Relaxed structures from a DFT study of HF adsorbed on bare rutile GeO2(110)

They can include metastable forms and reference structures, such as a clean host or a free molecule. Learned potentials proposed many of the starting structures, and made any amorphous part.

A slab (FGe48HO96), relaxed in r2SCAN+rVV10 with the first 72 atoms held:
146
Lattice="10.6193 0 0 3.3333 10.0826 0 0 0 29" pbc="T T F"
O 6.471 0.84 5
O 8.796 2.521 5
O 11.121 4.201 5
O 2.828 5.881 5
O 5.153 7.562 5
O 7.479 9.242 5
Ge 5.308 0 6.067
Ge 7.633 1.681 6.067
Ge 9.959 3.361 6.067
Ge 12.284 5.041 6.067
Ge 3.99 6.722 6.067
Ge 6.316 8.402 6.067
O 8.778 0.096 6.162
O 4.163 1.584 6.163
O 11.103 1.776 6.162
O 6.489 3.264 6.163
O 2.809 3.457 6.162
O 8.814 4.944 6.163
O 5.135 5.137 6.162
O 11.139 6.625 6.163
O 7.46 6.818 6.162
O 2.846 8.305 6.163
O 9.786 8.498 6.162
O 5.171 9.986 6.163
Ge 10.618 0 6.459
Ge 2.324 1.68 6.459
Ge 4.649 3.361 6.459
Ge 6.975 5.041 6.459
Ge 9.3 6.722 6.459
Ge 11.626 8.402 6.459
O 6.47 0.84 7.44
O 8.796 2.52 7.44
O 11.121 4.2 7.44
O 2.827 5.881 7.44
O 5.153 7.561 7.44
O 7.478 9.242 7.44
O 10.617 0 8.256
O 2.323 1.68 8.256
O 4.649 3.361 8.256
O 6.974 5.041 8.256
O 9.299 6.722 8.256
O 11.625 8.402 8.256
Ge 6.47 0.84 9.282
Ge 8.795 2.52 9.282
Ge 11.121 4.2 9.282
Ge 2.827 5.881 9.282
Ge 5.152 7.561 9.282
Ge 7.478 9.242 9.282
O 8.347 0.692 9.391
O 4.593 0.988 9.39
O 10.672 2.372 9.391
O 6.918 2.668 9.39
O 2.378 4.053 9.391
O 9.244 4.349 9.39
O 4.704 5.733 9.391
O 11.569 6.029 9.39
O 7.029 7.413 9.391
O 3.276 7.71 9.39
O 9.355 9.094 9.391
O 5.601 9.39 9.39
Ge 1.161 0.84 9.512
Ge 3.486 2.52 9.512
Ge 5.811 4.201 9.512
Ge 8.137 5.881 9.512
Ge 10.462 7.562 9.512
Ge 12.788 9.242 9.512
O 10.617 -0.001 10.677
O 2.323 1.68 10.677
O 4.649 3.36 10.677
O 6.974 5.041 10.677
O 9.3 6.721 10.677
O 11.625 8.402 10.677
O 8.795 2.522 11.246
O 11.118 4.204 11.25
O 2.826 5.881 11.245
O 6.445 0.837 11.254
O 5.163 7.584 11.254
O 7.473 9.249 11.272
Ge 7.623 1.676 12.394
Ge 9.952 3.366 12.413
Ge 12.28 5.048 12.413
Ge 3.996 6.729 12.394
O 8.736 0.147 12.512
O 11.067 1.835 12.533
O 6.525 3.217 12.531
O 2.764 3.509 12.533
O 8.85 4.893 12.54
O 5.098 5.192 12.512
O 11.176 6.574 12.54
O 7.426 6.863 12.541
O 2.877 8.255 12.531
Ge 6.336 8.416 12.471
O 9.752 8.544 12.541
Ge 8.62 10.067 12.471
Ge 10.607 0.002 12.611
O 4.186 1.544 12.564
Ge 2.319 1.686 12.631
Ge 4.649 3.37 12.611
Ge 6.972 5.044 12.644
Ge 11.621 8.404 12.644
O 5.201 9.951 12.564
Ge 9.296 6.726 12.65
O 6.494 0.848 13.654
O 8.802 2.517 13.667
O 11.121 4.2 13.671
O 2.828 5.874 13.667
O 5.136 7.541 13.654
O 7.482 9.236 13.742
O 10.559 0.023 14.449
O 4.644 3.422 14.448
O 2.291 1.723 14.52
O 6.97 5.041 14.49
O 9.303 6.716 14.492
O 11.624 8.405 14.49
Ge 6.468 0.858 15.443
Ge 5.134 7.569 15.443
Ge 8.799 2.524 15.461
Ge 11.115 4.208 15.463
Ge 2.821 5.878 15.462
O 4.639 1.016 15.618
O 5.559 9.355 15.619
Ge 1.102 0.786 15.731
Ge 3.554 2.559 15.729
O 6.959 2.633 15.744
O 6.941 7.452 15.732
O 3.295 7.66 15.744
O 9.345 9.189 15.732
Ge 7.464 9.26 15.714
O 8.311 0.758 15.773
O 10.662 2.417 15.777
O 2.338 4.076 15.776
O 9.287 4.289 15.774
O 4.652 5.788 15.772
O 11.611 5.968 15.774
Ge 5.829 4.225 15.866
Ge 8.113 5.915 15.859
Ge 10.436 7.593 15.859
Ge 12.758 9.232 15.867
O 10.618 0.005 16.9
O 2.351 1.642 16.935
O 4.642 3.36 16.898
O 6.985 5.043 16.94
O 9.278 6.749 16.923
O 11.617 8.392 16.941
H 2.81 1.008 17.52
F 7.324 9.454 17.464

A slab (FGe48HO96), relaxed in r2SCAN+rVV10 with the first 72 atoms held:
146
Lattice="10.6193 0 0 3.3333 10.0826 0 0 0 29" pbc="T T F"
O 6.471 0.84 5
O 8.796 2.521 5
O 11.121 4.201 5
O 2.828 5.881 5
O 5.153 7.562 5
O 7.479 9.242 5
Ge 5.308 0 6.067
Ge 7.633 1.681 6.067
Ge 9.959 3.361 6.067
Ge 12.284 5.041 6.067
Ge 3.99 6.722 6.067
Ge 6.316 8.402 6.067
O 8.778 0.096 6.162
O 4.163 1.584 6.163
O 11.103 1.776 6.162
O 6.489 3.264 6.163
O 2.809 3.457 6.162
O 8.814 4.944 6.163
O 5.135 5.137 6.162
O 11.139 6.625 6.163
O 7.46 6.818 6.162
O 2.846 8.305 6.163
O 9.786 8.498 6.162
O 5.171 9.986 6.163
Ge 10.618 0 6.459
Ge 2.324 1.68 6.459
Ge 4.649 3.361 6.459
Ge 6.975 5.041 6.459
Ge 9.3 6.722 6.459
Ge 11.626 8.402 6.459
O 6.47 0.84 7.44
O 8.796 2.52 7.44
O 11.121 4.2 7.44
O 2.827 5.881 7.44
O 5.153 7.561 7.44
O 7.478 9.242 7.44
O 10.617 0 8.256
O 2.323 1.68 8.256
O 4.649 3.361 8.256
O 6.974 5.041 8.256
O 9.299 6.722 8.256
O 11.625 8.402 8.256
Ge 6.47 0.84 9.282
Ge 8.795 2.52 9.282
Ge 11.121 4.2 9.282
Ge 2.827 5.881 9.282
Ge 5.152 7.561 9.282
Ge 7.478 9.242 9.282
O 8.347 0.692 9.391
O 4.593 0.988 9.39
O 10.672 2.372 9.391
O 6.918 2.668 9.39
O 2.378 4.053 9.391
O 9.244 4.349 9.39
O 4.704 5.733 9.391
O 11.569 6.029 9.39
O 7.029 7.413 9.391
O 3.276 7.71 9.39
O 9.355 9.094 9.391
O 5.601 9.39 9.39
Ge 1.161 0.84 9.512
Ge 3.486 2.52 9.512
Ge 5.811 4.201 9.512
Ge 8.137 5.881 9.512
Ge 10.462 7.562 9.512
Ge 12.788 9.242 9.512
O 10.617 -0.001 10.677
O 2.323 1.68 10.677
O 4.649 3.36 10.677
O 6.974 5.041 10.677
O 9.3 6.721 10.677
O 11.625 8.402 10.677
O 2.827 5.882 11.245
O 5.15 7.565 11.25
O 7.477 9.242 11.245
O 6.481 0.863 11.254
O 8.79 2.527 11.273
O 11.096 4.197 11.254
Ge 5.314 0.007 12.394
Ge 12.274 5.037 12.394
Ge 3.984 6.727 12.414
Ge 6.312 8.409 12.413
O 8.744 0.142 12.541
O 4.195 1.534 12.531
Ge 7.654 1.694 12.471
O 11.07 1.823 12.541
Ge 9.938 3.345 12.471
O 2.768 3.508 12.512
O 5.099 5.196 12.533
O 11.176 6.579 12.531
O 7.415 6.87 12.533
O 2.881 8.254 12.54
O 9.749 8.553 12.512
O 5.208 9.935 12.54
Ge 2.32 1.683 12.645
O 6.518 3.229 12.564
Ge 4.639 3.363 12.611
O 8.837 4.905 12.564
Ge 6.97 5.047 12.631
Ge 9.3 6.731 12.611
Ge 11.623 8.405 12.644
Ge 10.614 0.004 12.65
O 6.454 0.82 13.654
O 8.8 2.514 13.742
O 11.145 4.209 13.654
O 2.833 5.877 13.667
O 5.153 7.561 13.671
O 7.479 9.235 13.667
O 4.591 3.384 14.449
O 9.295 6.783 14.449
O 2.323 1.683 14.49
O 6.942 5.085 14.519
O 11.621 8.403 14.49
O 3.335 10.077 14.492
Ge 6.452 0.847 15.443
Ge 11.12 4.22 15.443
Ge 2.831 5.885 15.462
Ge 5.147 7.569 15.463
Ge 7.473 9.239 15.462
O 6.876 2.634 15.618
O 9.29 4.378 15.618
O 8.259 0.73 15.733
O 4.614 0.938 15.744
Ge 8.782 2.539 15.714
O 10.663 2.468 15.733
Ge 5.753 4.147 15.73
Ge 8.205 5.92 15.73
O 11.61 5.994 15.744
O 2.343 4.119 15.773
O 4.694 5.778 15.776
O 6.99 7.437 15.776
O 3.32 7.65 15.774
O 9.303 9.149 15.772
O 5.644 9.329 15.774
Ge 1.135 0.872 15.859
Ge 3.457 2.511 15.867
Ge 10.48 7.586 15.867
Ge 12.765 9.276 15.859
O 10.597 0.028 16.923
O 2.316 1.67 16.941
O 4.65 3.366 16.899
O 7.003 5.001 16.935
O 9.293 6.722 16.899
O 11.636 8.405 16.941
F 8.64 2.735 17.464
H 7.462 4.366 17.518

A slab (FGe48HO96), relaxed in r2SCAN+rVV10 with the first 72 atoms held:
146
Lattice="10.6193 0 0 3.3333 10.0826 0 0 0 29" pbc="T T F"
O 6.471 0.84 5
O 8.796 2.521 5
O 11.121 4.201 5
O 2.828 5.881 5
O 5.153 7.562 5
O 7.479 9.242 5
Ge 5.308 0 6.067
Ge 7.633 1.681 6.067
Ge 9.959 3.361 6.067
Ge 12.284 5.041 6.067
Ge 3.99 6.722 6.067
Ge 6.316 8.402 6.067
O 8.778 0.096 6.162
O 4.163 1.584 6.163
O 11.103 1.776 6.162
O 6.489 3.264 6.163
O 2.809 3.457 6.162
O 8.814 4.944 6.163
O 5.135 5.137 6.162
O 11.139 6.625 6.163
O 7.46 6.818 6.162
O 2.846 8.305 6.163
O 9.786 8.498 6.162
O 5.171 9.986 6.163
Ge 10.618 0 6.459
Ge 2.324 1.68 6.459
Ge 4.649 3.361 6.459
Ge 6.975 5.041 6.459
Ge 9.3 6.722 6.459
Ge 11.626 8.402 6.459
O 6.47 0.84 7.44
O 8.796 2.52 7.44
O 11.121 4.2 7.44
O 2.827 5.881 7.44
O 5.153 7.561 7.44
O 7.478 9.242 7.44
O 10.617 0 8.256
O 2.323 1.68 8.256
O 4.649 3.361 8.256
O 6.974 5.041 8.256
O 9.299 6.722 8.256
O 11.625 8.402 8.256
Ge 6.47 0.84 9.282
Ge 8.795 2.52 9.282
Ge 11.121 4.2 9.282
Ge 2.827 5.881 9.282
Ge 5.152 7.561 9.282
Ge 7.478 9.242 9.282
O 8.347 0.692 9.391
O 4.593 0.988 9.39
O 10.672 2.372 9.391
O 6.918 2.668 9.39
O 2.378 4.053 9.391
O 9.244 4.349 9.39
O 4.704 5.733 9.391
O 11.569 6.029 9.39
O 7.029 7.413 9.391
O 3.276 7.71 9.39
O 9.355 9.094 9.391
O 5.601 9.39 9.39
Ge 1.161 0.84 9.512
Ge 3.486 2.52 9.512
Ge 5.811 4.201 9.512
Ge 8.137 5.881 9.512
Ge 10.462 7.562 9.512
Ge 12.788 9.242 9.512
O 10.617 -0.001 10.677
O 2.323 1.68 10.677
O 4.649 3.36 10.677
O 6.974 5.041 10.677
O 9.3 6.721 10.677
O 11.625 8.402 10.677
O 2.828 5.882 11.246
O 5.155 7.558 11.25
O 7.477 9.241 11.246
O 6.495 0.843 11.254
O 8.8 2.514 11.273
O 11.11 4.178 11.254
Ge 5.317 0.004 12.394
Ge 12.276 5.033 12.394
Ge 3.993 6.714 12.414
Ge 6.321 8.396 12.414
O 4.203 1.532 12.512
Ge 7.652 1.696 12.471
O 6.521 3.218 12.541
Ge 9.937 3.346 12.471
O 2.776 3.507 12.531
O 8.847 4.899 12.541
O 5.097 5.188 12.54
O 11.175 6.57 12.512
O 7.423 6.869 12.54
O 2.889 8.253 12.533
O 9.748 8.545 12.531
O 5.206 9.927 12.533
O 8.754 0.136 12.564
Ge 2.333 1.678 12.611
O 11.072 1.811 12.564
Ge 4.652 3.358 12.645
Ge 9.301 6.718 12.645
Ge 11.624 8.392 12.611
Ge 3.335 10.077 12.631
Ge 6.977 5.037 12.651
O 6.446 0.831 13.655
O 8.791 2.526 13.742
O 11.137 4.221 13.654
O 2.826 5.888 13.667
O 5.152 7.562 13.672
O 7.471 9.245 13.667
O 2.381 1.657 14.449
O 11.629 8.34 14.449
O 4.648 3.357 14.49
O 6.97 5.046 14.493
O 9.303 6.721 14.49
O 3.362 10.039 14.519
Ge 6.471 0.821 15.443
Ge 11.138 4.194 15.443
Ge 2.832 5.884 15.462
Ge 5.157 7.554 15.463
Ge 7.473 9.238 15.462
O 8.3 0.663 15.618
O 10.714 2.407 15.618
Ge 1.218 0.893 15.73
Ge 8.809 2.501 15.715
O 6.928 2.573 15.734
O 2.358 4.103 15.745
O 9.332 4.31 15.733
O 9.314 9.129 15.745
Ge 12.718 9.203 15.73
O 4.629 0.922 15.773
O 4.661 5.794 15.775
O 11.621 5.974 15.773
O 6.985 7.473 15.775
O 3.315 7.686 15.777
O 5.611 9.346 15.777
Ge 3.514 2.53 15.867
Ge 5.837 4.168 15.86
Ge 8.159 5.847 15.86
Ge 10.443 7.537 15.867
O 10.588 0.039 16.936
O 2.322 1.675 16.899
O 4.655 3.37 16.941
O 6.994 5.013 16.923
O 9.288 6.718 16.941
O 11.63 8.401 16.899
H 10.129 0.674 17.519
F 8.951 2.305 17.464

A slab (FGe48HO96), relaxed in r2SCAN+rVV10 with the first 72 atoms held:
146
Lattice="10.6193 0 0 3.3333 10.0826 0 0 0 29" pbc="T T F"
O 6.471 0.84 5
O 8.796 2.521 5
O 11.121 4.201 5
O 2.828 5.881 5
O 5.153 7.562 5
O 7.479 9.242 5
Ge 5.308 0 6.067
Ge 7.633 1.681 6.067
Ge 9.959 3.361 6.067
Ge 12.284 5.041 6.067
Ge 3.99 6.722 6.067
Ge 6.316 8.402 6.067
O 8.778 0.096 6.162
O 4.163 1.584 6.163
O 11.103 1.776 6.162
O 6.489 3.264 6.163
O 2.809 3.457 6.162
O 8.814 4.944 6.163
O 5.135 5.137 6.162
O 11.139 6.625 6.163
O 7.46 6.818 6.162
O 2.846 8.305 6.163
O 9.786 8.498 6.162
O 5.171 9.986 6.163
Ge 10.618 0 6.459
Ge 2.324 1.68 6.459
Ge 4.649 3.361 6.459
Ge 6.975 5.041 6.459
Ge 9.3 6.722 6.459
Ge 11.626 8.402 6.459
O 6.47 0.84 7.44
O 8.796 2.52 7.44
O 11.121 4.2 7.44
O 2.827 5.881 7.44
O 5.153 7.561 7.44
O 7.478 9.242 7.44
O 10.617 0 8.256
O 2.323 1.68 8.256
O 4.649 3.361 8.256
O 6.974 5.041 8.256
O 9.299 6.722 8.256
O 11.625 8.402 8.256
Ge 6.47 0.84 9.282
Ge 8.795 2.52 9.282
Ge 11.121 4.2 9.282
Ge 2.827 5.881 9.282
Ge 5.152 7.561 9.282
Ge 7.478 9.242 9.282
O 8.347 0.692 9.391
O 4.593 0.988 9.39
O 10.672 2.372 9.391
O 6.918 2.668 9.39
O 2.378 4.053 9.391
O 9.244 4.349 9.39
O 4.704 5.733 9.391
O 11.569 6.029 9.39
O 7.029 7.413 9.391
O 3.276 7.71 9.39
O 9.355 9.094 9.391
O 5.601 9.39 9.39
Ge 1.161 0.84 9.512
Ge 3.486 2.52 9.512
Ge 5.811 4.201 9.512
Ge 8.137 5.881 9.512
Ge 10.462 7.562 9.512
Ge 12.788 9.242 9.512
O 10.617 -0.001 10.677
O 2.323 1.68 10.677
O 4.649 3.36 10.677
O 6.974 5.041 10.677
O 9.3 6.721 10.677
O 11.625 8.402 10.677
O 6.469 0.839 11.245
O 5.153 7.562 11.245
O 7.48 9.239 11.25
O 8.82 2.524 11.254
O 11.126 4.194 11.273
O 2.816 5.859 11.254
Ge 7.642 1.684 12.394
Ge 3.983 6.714 12.394
Ge 6.319 8.394 12.413
Ge 8.646 10.077 12.414
O 8.74 0.142 12.531
O 4.198 1.525 12.533
O 6.529 3.213 12.512
Ge 9.978 3.376 12.471
O 8.846 4.898 12.541
Ge 12.262 5.027 12.471
O 5.102 5.187 12.531
O 11.173 6.579 12.541
O 7.423 6.868 12.539
O 2.881 8.25 12.512
O 9.749 8.549 12.54
O 5.215 9.934 12.533
Ge 2.327 1.674 12.631
O 11.08 1.816 12.564
Ge 4.658 3.358 12.611
O 2.779 3.491 12.564
Ge 6.977 5.038 12.644
Ge 11.626 8.398 12.644
Ge 3.33 10.072 12.611
Ge 9.303 6.717 12.65
O 6.464 0.843 13.667
O 8.771 2.512 13.654
O 11.117 4.206 13.742
O 2.843 5.901 13.654
O 5.151 7.569 13.667
O 7.477 9.242 13.671
O 4.706 3.337 14.449
O 3.335 10.02 14.449
O 2.355 1.636 14.52
O 6.974 5.037 14.49
O 9.296 6.726 14.492
O 11.628 8.401 14.49
Ge 8.797 2.501 15.443
Ge 2.845 5.874 15.443
Ge 6.466 0.836 15.462
Ge 5.158 7.564 15.462
Ge 7.483 9.235 15.462
O 10.626 2.343 15.618
O 2.421 4.087 15.618
O 8.306 0.727 15.744
Ge 1.091 0.801 15.73
Ge 3.544 2.574 15.73
Ge 11.135 4.182 15.714
O 9.253 4.253 15.733
O 4.684 5.783 15.744
O 11.657 5.991 15.733
O 4.603 0.943 15.776
O 6.954 2.602 15.773
O 6.987 7.474 15.774
O 3.328 7.655 15.772
O 9.311 9.153 15.774
O 5.64 9.366 15.776
Ge 5.84 4.21 15.867
Ge 8.162 5.848 15.859
Ge 10.485 7.527 15.859
Ge 12.769 9.218 15.867
O 0.004 -0.001 16.899
O 2.295 1.719 16.936
O 4.647 3.355 16.899
O 6.981 5.051 16.941
O 9.32 6.693 16.923
O 11.613 8.399 16.941
H 1.836 2.353 17.52
F 11.276 3.986 17.464

A slab (FGe48HO96), relaxed in r2SCAN+rVV10 with the first 72 atoms held:
146
Lattice="10.6193 0 0 3.3333 10.0826 0 0 0 29" pbc="T T F"
O 6.471 0.84 5
O 8.796 2.521 5
O 11.121 4.201 5
O 2.828 5.881 5
O 5.153 7.562 5
O 7.479 9.242 5
Ge 5.308 0 6.067
Ge 7.633 1.681 6.067
Ge 9.959 3.361 6.067
Ge 12.284 5.041 6.067
Ge 3.99 6.722 6.067
Ge 6.316 8.402 6.067
O 8.778 0.096 6.162
O 4.163 1.584 6.163
O 11.103 1.776 6.162
O 6.489 3.264 6.163
O 2.809 3.457 6.162
O 8.814 4.944 6.163
O 5.135 5.137 6.162
O 11.139 6.625 6.163
O 7.46 6.818 6.162
O 2.846 8.305 6.163
O 9.786 8.498 6.162
O 5.171 9.986 6.163
Ge 10.618 0 6.459
Ge 2.324 1.68 6.459
Ge 4.649 3.361 6.459
Ge 6.975 5.041 6.459
Ge 9.3 6.722 6.459
Ge 11.626 8.402 6.459
O 6.47 0.84 7.44
O 8.796 2.52 7.44
O 11.121 4.2 7.44
O 2.827 5.881 7.44
O 5.153 7.561 7.44
O 7.478 9.242 7.44
O 10.617 0 8.256
O 2.323 1.68 8.256
O 4.649 3.361 8.256
O 6.974 5.041 8.256
O 9.299 6.722 8.256
O 11.625 8.402 8.256
Ge 6.47 0.84 9.282
Ge 8.795 2.52 9.282
Ge 11.121 4.2 9.282
Ge 2.827 5.881 9.282
Ge 5.152 7.561 9.282
Ge 7.478 9.242 9.282
O 8.347 0.692 9.391
O 4.593 0.988 9.39
O 10.672 2.372 9.391
O 6.918 2.668 9.39
O 2.378 4.053 9.391
O 9.244 4.349 9.39
O 4.704 5.733 9.391
O 11.569 6.029 9.39
O 7.029 7.413 9.391
O 3.276 7.71 9.39
O 9.355 9.094 9.391
O 5.601 9.39 9.39
Ge 1.161 0.84 9.512
Ge 3.486 2.52 9.512
Ge 5.811 4.201 9.512
Ge 8.137 5.881 9.512
Ge 10.462 7.562 9.512
Ge 12.788 9.242 9.512
O 10.617 -0.001 10.677
O 2.323 1.68 10.677
O 4.649 3.36 10.677
O 6.974 5.041 10.677
O 9.3 6.721 10.677
O 11.625 8.402 10.677
O 6.471 0.84 11.246
O 8.797 2.517 11.25
O 11.12 4.2 11.246
O 2.852 5.885 11.254
O 5.157 7.555 11.273
O 7.467 9.22 11.254
Ge 7.636 1.673 12.414
Ge 9.964 3.355 12.414
Ge 1.674 5.045 12.394
Ge 8.633 10.075 12.394
O 8.74 0.147 12.54
O 4.198 1.529 12.512
O 11.066 1.828 12.539
O 6.532 3.212 12.533
O 2.772 3.503 12.531
O 8.849 4.886 12.533
O 11.18 6.574 12.512
Ge 4.009 6.737 12.471
O 2.878 8.259 12.541
Ge 6.294 8.388 12.471
O 9.753 8.548 12.531
O 5.204 9.94 12.541
Ge 2.324 1.677 12.645
Ge 4.647 3.351 12.611
Ge 6.978 5.035 12.631
O 5.111 5.177 12.564
Ge 9.309 6.719 12.611
O 7.429 6.853 12.564
Ge 11.628 8.4 12.644
Ge 3.334 10.078 12.65
O 6.468 0.847 13.667
O 8.795 2.521 13.671
O 11.114 4.204 13.667
O 2.803 5.873 13.655
O 5.148 7.568 13.743
O 7.493 9.262 13.655
O 4.652 3.299 14.449
O 9.357 6.699 14.449
O 10.613 0.005 14.492
O 2.326 1.68 14.49
O 7.005 4.998 14.519
O 11.624 8.399 14.49
Ge 2.828 5.862 15.443
Ge 7.495 9.235 15.443
Ge 6.475 0.843 15.462
Ge 8.8 2.513 15.463
Ge 11.116 4.197 15.462
O 4.657 5.704 15.618
O 7.071 7.449 15.618
O 2.337 4.088 15.745
Ge 5.742 4.162 15.73
Ge 8.195 5.935 15.73
Ge 5.166 7.543 15.715
O 3.284 7.615 15.733
O 9.334 9.144 15.745
O 5.688 9.352 15.733
O 8.304 0.753 15.774
O 4.645 0.933 15.773
O 10.628 2.432 15.775
O 6.958 2.645 15.776
O 9.254 4.304 15.776
O 11.605 5.963 15.772
Ge 1.183 0.806 15.859
Ge 3.467 2.496 15.867
Ge 10.491 7.572 15.867
Ge 12.813 9.21 15.859
O 2.312 1.677 16.941
O 4.654 3.36 16.899
O 6.946 5.08 16.935
O 9.298 6.716 16.899
O 11.631 8.412 16.941
O 3.351 10.055 16.923
H 6.488 5.714 17.52
F 5.307 7.347 17.465
